Relaxed structures from a DFT study of Mg on Cd's site at the intrinsic stacking fault on (111) in CdTe (F-43m)

They can include metastable forms and reference structures, such as a clean host or a free molecule. Learned potentials proposed many of the starting structures, and made any amorphous part.

A guest at one site (Cd59MgTe60), relaxed in r2SCAN:
120
Lattice="13.9106 -8.0313 0 0 16.0625 0 0 0 18.9464" pbc="T T T"
Te 6.955 -4.015 2.833
Te 11.592 -4.016 2.834
Te 0 0.001 2.83
Te 4.636 0 2.83
Te 9.272 0 2.829
Te 2.317 4.016 2.83
Te 6.955 4.016 2.83
Te 11.591 4.015 2.833
Te 0 8.031 2.833
Te 4.636 8.03 2.83
Te 9.272 8.031 2.834
Te 2.318 12.048 2.834
Cd 9.273 -5.354 3.778
Cd 2.318 -1.336 3.78
Cd 6.955 -1.337 3.779
Cd 11.591 -1.338 3.776
Cd 0.001 2.676 3.78
Cd 4.636 2.677 3.774
Cd 9.271 2.676 3.779
Cd 2.319 6.692 3.78
Cd 6.953 6.692 3.779
Cd 11.592 6.693 3.776
Cd -0.001 10.709 3.778
Cd 4.636 10.708 3.777
Te 9.273 -5.354 6.619
Te 2.318 -1.335 6.62
Te 6.954 -1.335 6.62
Te 11.591 -1.338 6.617
Te 0.002 2.676 6.62
Te 4.636 2.677 6.614
Te 9.271 2.676 6.62
Te 2.32 6.691 6.62
Te 6.952 6.691 6.62
Te 11.592 6.693 6.617
Te -0.001 10.708 6.619
Te 4.636 10.708 6.617
Cd 11.593 -6.693 7.568
Cd 4.636 -2.677 7.568
Cd 9.272 -2.676 7.568
Cd 2.32 1.34 7.577
Cd 6.953 1.34 7.577
Cd 11.591 1.339 7.568
Cd -0.001 5.355 7.568
Cd 4.636 5.351 7.577
Cd 9.273 5.355 7.568
Cd 2.318 9.369 7.568
Cd 6.954 9.369 7.568
Cd 0 13.386 7.568
Te 11.595 -6.691 10.413
Te 4.636 -2.677 10.412
Te 9.27 -2.675 10.413
Te 11.588 1.34 10.413
Te 2.346 1.355 10.424
Te 6.926 1.355 10.424
Te 4.636 5.322 10.424
Te -0.001 5.354 10.412
Te 9.273 5.354 10.412
Te 2.318 9.366 10.413
Te 6.954 9.366 10.413
Te 0.003 13.388 10.413
Cd 9.273 -5.354 11.363
Cd 2.32 -1.33 11.361
Cd 6.953 -1.331 11.36
Cd 11.591 -1.338 11.363
Cd 0.007 2.675 11.361
Mg 4.636 2.678 11.355
Cd 9.265 2.674 11.36
Cd 2.324 6.687 11.36
Cd 6.949 6.687 11.361
Cd 11.592 6.693 11.363
Cd -0.001 10.709 11.363
Cd 4.636 10.708 11.363
Te 9.273 -5.354 14.207
Te 2.318 -1.336 14.206
Te 6.955 -1.337 14.206
Te 11.591 -1.338 14.207
Te 0.001 2.676 14.206
Te 4.637 2.677 14.165
Te 9.272 2.677 14.206
Te 2.319 6.692 14.206
Te 6.953 6.692 14.206
Te 11.592 6.693 14.207
Te 0 10.709 14.207
Te 4.636 10.708 14.208
Cd 2.327 1.344 15.147
Cd 6.947 1.343 15.147
Cd 4.636 5.344 15.147
Cd 11.592 -6.692 15.154
Cd 4.636 -2.676 15.151
Cd 9.272 -2.677 15.153
Cd 11.591 1.339 15.153
Cd 0 5.354 15.152
Cd 9.272 5.354 15.151
Cd 2.318 9.369 15.154
Cd 6.955 9.369 15.154
Cd 0 13.386 15.153
Te 11.591 -6.692 17.994
Te 4.636 -2.677 17.992
Te 9.273 -2.677 17.994
Te 2.32 1.34 17.987
Te 6.952 1.34 17.987
Te 11.591 1.339 17.994
Te -0.001 5.355 17.992
Te 4.636 5.352 17.987
Te 9.274 5.355 17.992
Te 2.317 9.37 17.994
Te 6.955 9.37 17.994
Te 0 13.386 17.994
Cd 6.954 -4.016 18.94
Cd 11.592 -4.015 18.94
Cd 0.002 0.002 18.936
Cd 4.636 0 18.937
Cd 9.27 0.002 18.935
Cd 2.318 4.016 18.937
Cd 6.955 4.016 18.937
Cd 11.591 4.016 18.94
Cd -0.001 8.031 18.94
Cd 4.636 8.028 18.936
Cd 9.273 8.031 18.94
Cd 2.318 12.047 18.94

A guest at one site (Cd59MgTe60), relaxed in r2SCAN:
120
Lattice="13.9106 -8.0313 0 0 16.0625 0 0 0 18.9464" pbc="T T T"
Te 6.956 -4.016 2.832
Te 11.596 -4.018 2.836
Te 0 0 2.833
Te 4.635 0 2.834
Te 9.274 -0.001 2.831
Te 2.318 4.016 2.834
Te 6.951 4.014 2.835
Te 11.591 4.016 2.832
Te -0.001 8.033 2.831
Te 4.636 8.033 2.831
Te 9.272 8.03 2.831
Te 2.318 12.052 2.836
Cd 9.275 -5.355 3.777
Cd 2.318 -1.336 3.789
Cd 6.955 -1.338 3.777
Cd 11.593 -1.339 3.777
Cd 0.002 2.676 3.787
Cd 4.635 2.676 3.786
Cd 9.272 2.676 3.777
Cd 2.318 6.694 3.777
Cd 6.953 6.692 3.777
Cd 11.591 6.693 3.776
Cd 0 10.71 3.777
Cd 4.637 10.71 3.777
Te 9.278 -5.356 6.618
Te 2.319 -1.303 6.631
Te 6.955 -1.338 6.617
Te 11.596 -1.341 6.618
Te 0.03 2.659 6.63
Te 4.606 2.66 6.629
Te 9.269 2.675 6.618
Te 2.318 6.693 6.617
Te 6.951 6.691 6.618
Te 11.592 6.693 6.617
Te -0.001 10.713 6.618
Te 4.636 10.713 6.618
Cd 11.601 -6.691 7.566
Cd 4.631 -2.671 7.565
Cd 9.274 -2.677 7.566
Mg 2.318 1.339 7.571
Cd 6.945 1.342 7.564
Cd 11.591 1.338 7.566
Cd 0.002 5.345 7.565
Cd 4.635 5.345 7.564
Cd 9.272 5.354 7.566
Cd 2.318 9.371 7.566
Cd 6.955 9.37 7.566
Cd 0.006 13.392 7.564
Te 11.593 -6.692 10.411
Te 4.634 -2.676 10.411
Te 9.273 -2.677 10.411
Te 2.318 1.339 10.377
Te 6.953 1.339 10.41
Te 11.592 1.339 10.411
Te -0.001 5.353 10.411
Te 4.636 5.353 10.41
Te 9.273 5.355 10.411
Te 2.318 9.37 10.411
Te 6.955 9.37 10.411
Te 0.001 13.386 10.41
Cd 9.274 -5.354 11.362
Cd 2.317 -1.33 11.359
Cd 6.954 -1.338 11.361
Cd 11.591 -1.339 11.361
Cd 0.007 2.674 11.358
Cd 4.63 2.674 11.358
Cd 9.272 2.677 11.362
Cd 2.317 6.692 11.361
Cd 6.954 6.692 11.362
Cd 11.592 6.693 11.361
Cd 0 10.709 11.362
Cd 4.636 10.709 11.362
Te 9.274 -5.354 14.207
Te 2.318 -1.336 14.203
Te 6.956 -1.339 14.206
Te 11.592 -1.339 14.206
Te 0.001 2.676 14.203
Te 4.634 2.676 14.203
Te 9.272 2.677 14.206
Te 2.318 6.694 14.206
Te 6.954 6.693 14.206
Te 11.591 6.693 14.206
Te 0 10.709 14.206
Te 4.636 10.709 14.207
Cd 11.593 -6.693 15.152
Cd 4.636 -2.675 15.152
Cd 9.274 -2.677 15.154
Cd 2.318 1.339 15.154
Cd 6.953 1.339 15.151
Cd 11.592 1.339 15.152
Cd 0 5.353 15.152
Cd 4.636 5.353 15.151
Cd 9.272 5.354 15.154
Cd 2.318 9.371 15.154
Cd 6.955 9.37 15.152
Cd 0 13.387 15.152
Te 11.592 -6.693 17.993
Te 4.637 -2.676 17.993
Te 9.275 -2.678 17.994
Te 2.318 1.339 17.994
Te 6.954 1.339 17.992
Te 11.591 1.339 17.992
Te 0 5.354 17.992
Te 4.636 5.354 17.992
Te 9.271 5.353 17.994
Te 2.318 9.372 17.994
Te 6.955 9.37 17.992
Te 0 13.386 17.993
Cd 6.955 -4.015 18.939
Cd 11.594 -4.017 18.942
Cd 0 0 18.94
Cd 4.636 0 18.94
Cd 9.273 0 18.938
Cd 2.318 4.016 18.941
Cd 6.952 4.015 18.942
Cd 11.592 4.016 18.938
Cd 0 8.032 18.938
Cd 4.636 8.032 18.938
Cd 9.273 8.031 18.938
Cd 2.318 12.05 18.942

A guest at one site (Cd59MgTe60), relaxed in r2SCAN:
120
Lattice="13.9106 -8.0313 0 0 16.0625 0 0 0 18.9464" pbc="T T T"
Te 6.953 -4.015 2.833
Te 11.59 -4.015 2.832
Te 0.001 0.002 2.824
Te 4.633 0.002 2.824
Te 9.272 0.001 2.832
Te 13.909 0 2.832
Te 2.317 4.013 2.824
Te 6.955 4.017 2.832
Te 11.591 4.016 2.832
Te 4.635 8.031 2.832
Te 9.273 8.032 2.832
Te 2.317 12.046 2.832
Cd 9.272 -5.354 3.779
Cd 2.317 -1.338 3.775
Cd 6.95 -1.336 3.775
Cd 11.59 -1.338 3.778
Cd -0.001 2.677 3.775
Cd 4.636 2.678 3.774
Cd 9.273 2.678 3.778
Cd 2.317 6.689 3.774
Cd 6.954 6.693 3.778
Cd 11.594 6.695 3.774
Cd -0.001 10.708 3.778
Cd 4.635 10.708 3.778
Te 9.273 -5.354 6.619
Te 2.317 -1.338 6.615
Te 6.953 -1.337 6.616
Te 11.591 -1.339 6.619
Te -0.001 2.677 6.615
Te 4.635 2.677 6.615
Te 9.272 2.677 6.619
Te 13.909 2.678 6.619
Te 2.317 6.691 6.616
Te 6.953 6.693 6.619
Te 11.592 6.694 6.616
Te 4.635 10.709 6.619
Cd 11.593 -6.692 7.57
Cd 4.635 -2.676 7.57
Cd 9.271 -2.676 7.567
Cd 2.317 1.339 7.564
Cd 6.952 1.339 7.57
Cd 11.591 1.339 7.569
Cd -0.001 5.353 7.57
Cd 4.635 5.353 7.569
Cd 9.274 5.355 7.567
Cd 2.317 9.369 7.567
Cd 6.954 9.37 7.569
Cd 0 13.387 7.57
Te 11.593 -6.691 10.415
Te 4.633 -2.675 10.415
Te 9.271 -2.676 10.412
Te 2.317 1.339 10.409
Te 6.951 1.34 10.415
Te 11.591 1.339 10.414
Te -0.001 5.352 10.415
Te 4.635 5.352 10.415
Te 9.274 5.355 10.412
Te 2.317 9.369 10.412
Te 6.954 9.37 10.414
Te 0.001 13.387 10.415
Cd 9.273 -5.353 11.364
Cd 2.317 -1.336 11.373
Cd 6.953 -1.338 11.364
Cd 11.591 -1.339 11.364
Cd 0.001 2.676 11.372
Cd 4.633 2.676 11.372
Cd 9.272 2.678 11.363
Cd 2.317 6.692 11.364
Cd 6.954 6.692 11.364
Cd 11.592 6.693 11.364
Cd -0.001 10.709 11.364
Cd 4.635 10.709 11.364
Te 9.276 -5.355 14.208
Te 2.317 -1.306 14.219
Te 6.954 -1.338 14.208
Te 11.593 -1.341 14.209
Te 0.026 2.662 14.218
Te 4.608 2.661 14.218
Te 9.269 2.676 14.208
Te 2.317 6.693 14.209
Te 6.951 6.691 14.208
Te 11.592 6.694 14.208
Te -0.001 10.712 14.208
Te 4.635 10.712 14.209
Mg 2.317 1.339 15.143
Cd 11.598 -6.689 15.152
Cd 4.629 -2.672 15.151
Cd 9.273 -2.677 15.154
Cd 6.947 1.342 15.151
Cd 11.59 1.339 15.153
Cd 0 5.347 15.151
Cd 4.634 5.346 15.151
Cd 9.272 5.355 15.154
Cd 2.317 9.371 15.154
Cd 6.954 9.37 15.153
Cd 0.005 13.391 15.151
Te 2.318 1.339 17.949
Te 11.592 -6.692 17.993
Te 4.634 -2.677 17.993
Te 9.272 -2.676 17.994
Te 13.909 -2.678 17.993
Te 6.952 1.339 17.993
Te 11.591 1.339 17.994
Te 4.635 5.353 17.992
Te 9.273 5.355 17.994
Te 2.317 9.369 17.994
Te 6.954 9.37 17.994
Te -0.001 13.387 17.993
Cd 6.953 -4.015 18.939
Cd 11.59 -4.016 18.939
Cd 0.009 0.006 18.93
Cd 4.627 0.004 18.931
Cd 9.271 0.001 18.939
Cd 13.909 -0.001 18.939
Cd 2.317 4.006 18.931
Cd 6.954 4.016 18.938
Cd 11.592 4.017 18.939
Cd 4.636 8.03 18.939
Cd 9.273 8.032 18.939
Cd 2.316 12.047 18.939

A guest at one site (Cd59MgTe60), relaxed in r2SCAN:
120
Lattice="13.9106 -8.0313 0 0 16.0625 0 0 0 18.9464" pbc="T T T"
Cd 4.637 0.002 0.004
Cd 2.321 4.014 0.003
Cd 6.954 4.015 0.002
Te 6.955 -4.011 2.833
Te 11.596 -4.017 2.832
Te 0 0 2.832
Te 4.636 0.035 2.845
Te 9.274 0 2.832
Te 2.348 3.999 2.845
Te 6.924 3.999 2.844
Te 11.587 4.014 2.833
Te 0.003 8.029 2.832
Te 4.637 8.031 2.831
Te 9.27 8.029 2.832
Te 2.318 12.051 2.833
Cd 9.274 -5.353 3.776
Cd 2.325 -1.333 3.776
Cd 6.949 -1.332 3.774
Cd 11.593 -1.339 3.776
Cd 0.008 2.679 3.775
Mg 4.636 2.678 3.777
Cd 9.264 2.68 3.774
Cd 2.321 6.685 3.775
Cd 6.954 6.684 3.774
Cd 11.591 6.693 3.776
Cd -0.001 10.708 3.776
Cd 4.636 10.709 3.776
Te 9.274 -5.354 6.617
Te 2.318 -1.337 6.617
Te 6.954 -1.337 6.616
Te 11.591 -1.338 6.616
Te 0.001 2.678 6.616
Te 4.637 2.677 6.58
Te 9.272 2.677 6.616
Te 2.319 6.692 6.616
Te 6.954 6.692 6.616
Te 11.592 6.693 6.617
Te 0 10.709 6.617
Te 4.637 10.709 6.616
Cd 11.593 -6.693 7.567
Cd 4.637 -2.676 7.566
Cd 9.273 -2.676 7.567
Cd 2.325 1.344 7.562
Cd 6.948 1.343 7.562
Cd 11.591 1.339 7.567
Cd 4.636 5.345 7.561
Cd -0.001 5.355 7.566
Cd 9.272 5.354 7.566
Cd 2.319 9.369 7.566
Cd 6.955 9.37 7.567
Cd 0 13.386 7.567
Te 11.593 -6.693 10.412
Te 4.637 -2.677 10.411
Te 9.274 -2.676 10.412
Te 2.32 1.34 10.407
Te 6.953 1.34 10.407
Te 11.592 1.338 10.411
Te 0 5.354 10.411
Te 4.637 5.352 10.406
Te 9.274 5.354 10.411
Te 2.319 9.37 10.411
Te 6.955 9.37 10.412
Te 0 13.386 10.412
Cd 9.274 -5.354 11.362
Cd 2.319 -1.337 11.361
Cd 6.955 -1.337 11.361
Cd 11.593 -1.339 11.364
Cd 0.001 2.677 11.361
Cd 4.637 2.678 11.363
Cd 9.272 2.677 11.361
Cd 2.319 6.692 11.361
Cd 6.954 6.692 11.361
Cd 11.592 6.693 11.364
Cd 0 10.709 11.362
Cd 4.637 10.709 11.364
Te 9.274 -5.354 14.206
Te 2.318 -1.337 14.206
Te 6.956 -1.337 14.206
Te 11.595 -1.34 14.208
Te 0.001 2.677 14.206
Te 4.637 2.677 14.207
Te 9.273 2.676 14.206
Te 2.32 6.693 14.206
Te 6.954 6.693 14.206
Te 11.59 6.692 14.209
Te 0 10.708 14.206
Te 4.637 10.711 14.208
Cd 11.592 -6.693 15.153
Cd 4.637 -2.673 15.156
Cd 9.275 -2.677 15.153
Cd 2.319 1.339 15.155
Cd 6.955 1.339 15.155
Cd 11.592 1.338 15.153
Cd 0.003 5.353 15.157
Cd 4.637 5.354 15.154
Cd 9.271 5.353 15.156
Cd 2.319 9.37 15.153
Cd 6.955 9.37 15.153
Cd 0 13.386 15.153
Te 11.591 -6.693 17.993
Te 4.637 -2.673 17.997
Te 9.275 -2.677 17.993
Te 2.319 1.339 17.995
Te 6.954 1.339 17.995
Te 11.593 1.338 17.993
Te 0.004 5.352 17.997
Te 4.637 5.354 17.995
Te 9.27 5.352 17.997
Te 2.318 9.372 17.993
Te 6.955 9.371 17.993
Te -0.001 13.386 17.993
Cd 6.956 -4.014 18.939
Cd 11.593 -4.016 18.939
Cd 0 0.001 18.938
Cd 9.273 0 18.939
Cd 11.591 4.015 18.94
Cd 0.001 8.031 18.939
Cd 4.636 8.032 18.938
Cd 9.272 8.031 18.939
Cd 2.318 12.049 18.939

A guest at one site (Cd59MgTe60), relaxed in r2SCAN:
120
Lattice="13.9106 -8.0313 0 0 16.0625 0 0 0 18.9464" pbc="T T T"
Te 6.954 -4.015 2.832
Te 11.591 -4.017 2.831
Te -0.001 0 2.793
Te 4.635 0 2.831
Te 9.273 0 2.831
Te 2.317 4.015 2.831
Te 6.955 4.016 2.831
Te 11.592 4.017 2.83
Te -0.001 8.031 2.832
Te 4.636 8.031 2.831
Te 9.274 8.031 2.831
Te 2.316 12.048 2.831
Cd 9.272 -5.354 3.776
Cd 2.31 -1.334 3.771
Cd 6.953 -1.338 3.776
Cd 11.591 -1.339 3.776
Cd -0.001 2.668 3.771
Cd 4.636 2.678 3.776
Cd 9.274 2.678 3.776
Cd 13.909 2.677 3.776
Cd 2.317 6.692 3.776
Cd 6.955 6.693 3.776
Cd 11.599 6.697 3.771
Cd 4.635 10.709 3.777
Te 9.273 -5.354 6.617
Te 2.315 -1.337 6.611
Te 6.954 -1.338 6.617
Te 11.591 -1.339 6.617
Te -0.001 2.675 6.611
Te 4.636 2.677 6.616
Te 9.273 2.677 6.617
Te 2.317 6.692 6.617
Te 6.954 6.693 6.617
Te 11.593 6.694 6.611
Te -0.001 10.708 6.617
Te 4.635 10.708 6.617
Cd 11.591 -6.693 7.566
Cd 4.633 -2.676 7.564
Cd 9.272 -2.678 7.568
Cd 2.317 1.339 7.566
Cd 6.954 1.339 7.568
Cd 11.591 1.338 7.568
Cd -0.001 5.352 7.564
Cd 4.636 5.354 7.568
Cd 9.275 5.356 7.564
Cd 2.317 9.37 7.568
Cd 6.954 9.37 7.568
Cd -0.001 13.386 7.566
Te 11.591 -6.693 10.411
Te 4.635 -2.677 10.41
Te 9.272 -2.678 10.413
Te 2.317 1.338 10.411
Te 6.953 1.339 10.413
Te 11.592 1.339 10.413
Te -0.001 5.353 10.41
Te 4.636 5.353 10.413
Te 9.274 5.355 10.41
Te 2.316 9.37 10.413
Te 6.955 9.37 10.413
Te -0.001 13.386 10.411
Cd 9.274 -5.355 11.366
Cd 2.317 -1.338 11.364
Cd 6.954 -1.339 11.362
Cd 11.591 -1.339 11.362
Cd -0.001 2.676 11.364
Cd 4.634 2.676 11.366
Cd 9.272 2.678 11.362
Cd 2.317 6.692 11.362
Cd 6.955 6.692 11.362
Cd 11.591 6.693 11.364
Cd -0.001 10.71 11.366
Cd 4.636 10.709 11.362
Te 9.277 -5.356 14.211
Te 2.317 -1.338 14.208
Te 6.955 -1.34 14.207
Te 11.592 -1.337 14.207
Te -0.001 2.676 14.208
Te 4.632 2.675 14.211
Te 9.272 2.677 14.207
Te 2.317 6.694 14.207
Te 6.953 6.692 14.207
Te 11.592 6.693 14.208
Te -0.001 10.713 14.211
Te 4.637 10.708 14.207
Cd 11.593 -6.694 15.163
Cd 4.636 -2.677 15.153
Cd 9.274 -2.678 15.154
Cd 2.316 1.338 15.164
Cd 6.953 1.338 15.153
Cd 11.591 1.34 15.154
Cd -0.001 5.354 15.153
Cd 4.634 5.354 15.153
Cd 9.273 5.354 15.153
Cd 2.318 9.372 15.154
Cd 6.955 9.369 15.154
Cd -0.001 13.388 15.164
Te 11.621 -6.71 18.006
Te 4.636 -2.677 17.993
Te 9.276 -2.68 17.994
Te 2.288 1.322 18.006
Te 6.95 1.337 17.994
Te 11.591 1.343 17.994
Te -0.001 5.354 17.993
Te 4.632 5.352 17.994
Te 9.273 5.354 17.993
Te 2.317 9.374 17.994
Te 6.958 9.368 17.994
Te 0 13.42 18.006
Cd 6.955 -4.016 18.938
Cd 11.593 -4.024 18.937
Mg -0.001 0 18.937
Cd 4.628 0.003 18.936
Cd 9.272 0 18.938
Cd 13.909 0.001 18.938
Cd 2.316 4.008 18.936
Cd 6.954 4.015 18.938
Cd 11.598 4.022 18.936
Cd 4.636 8.032 18.938
Cd 9.281 8.034 18.936
Cd 2.311 12.052 18.937
